Relaxed point defects in Zr5C4 (R-3m)

Each is one defect in a periodic cell, named by the atoms that it adds and removes. Nearby atoms may have rearranged, and its site needn't be the most stable one. Unless it was free, the lattice is the bulk crystal's, which may come from another functional.

One interstitial H atom (C12HZr15, net moment 1.7 μB), relaxed in r2SCAN with the lattice free:
28
Lattice="-10.034 -0.0001 0.0001 -0.0001 0.966 -13.5117 -15.0508 -3.8559 13.3059" pbc="T T T"
Zr -11.7 -0.545 -5.321
Zr -8.344 -0.524 -5.322
Zr -4.987 -0.545 -5.321
Zr -16.705 -1.69 -2.747
Zr -13.361 -1.69 -2.735
Zr -10.016 -1.69 -2.747
C -11.687 -0.817 -1.387
C -8.344 -0.819 -1.388
C -5 -0.817 -1.387
Zr -21.722 -2.841 -0.162
Zr -18.378 -2.84 -0.161
Zr -15.034 -2.841 -0.162
C -16.705 -1.975 1.279
C -13.361 -1.975 1.279
C -10.016 -1.975 1.279
Zr -11.687 -1.102 2.624
Zr -8.344 -1.103 2.623
Zr -5 -1.102 2.623
C -21.724 -3.134 3.969
C -18.378 -3.137 3.969
C -15.031 -3.134 3.969
Zr -16.705 -2.254 5.207
Zr -13.361 -2.254 5.208
Zr -10.016 -2.254 5.207
H -13.361 -2.402 7.246
C -21.731 -3.509 9.232
C -18.378 -3.525 9.232
C -15.024 -3.509 9.232
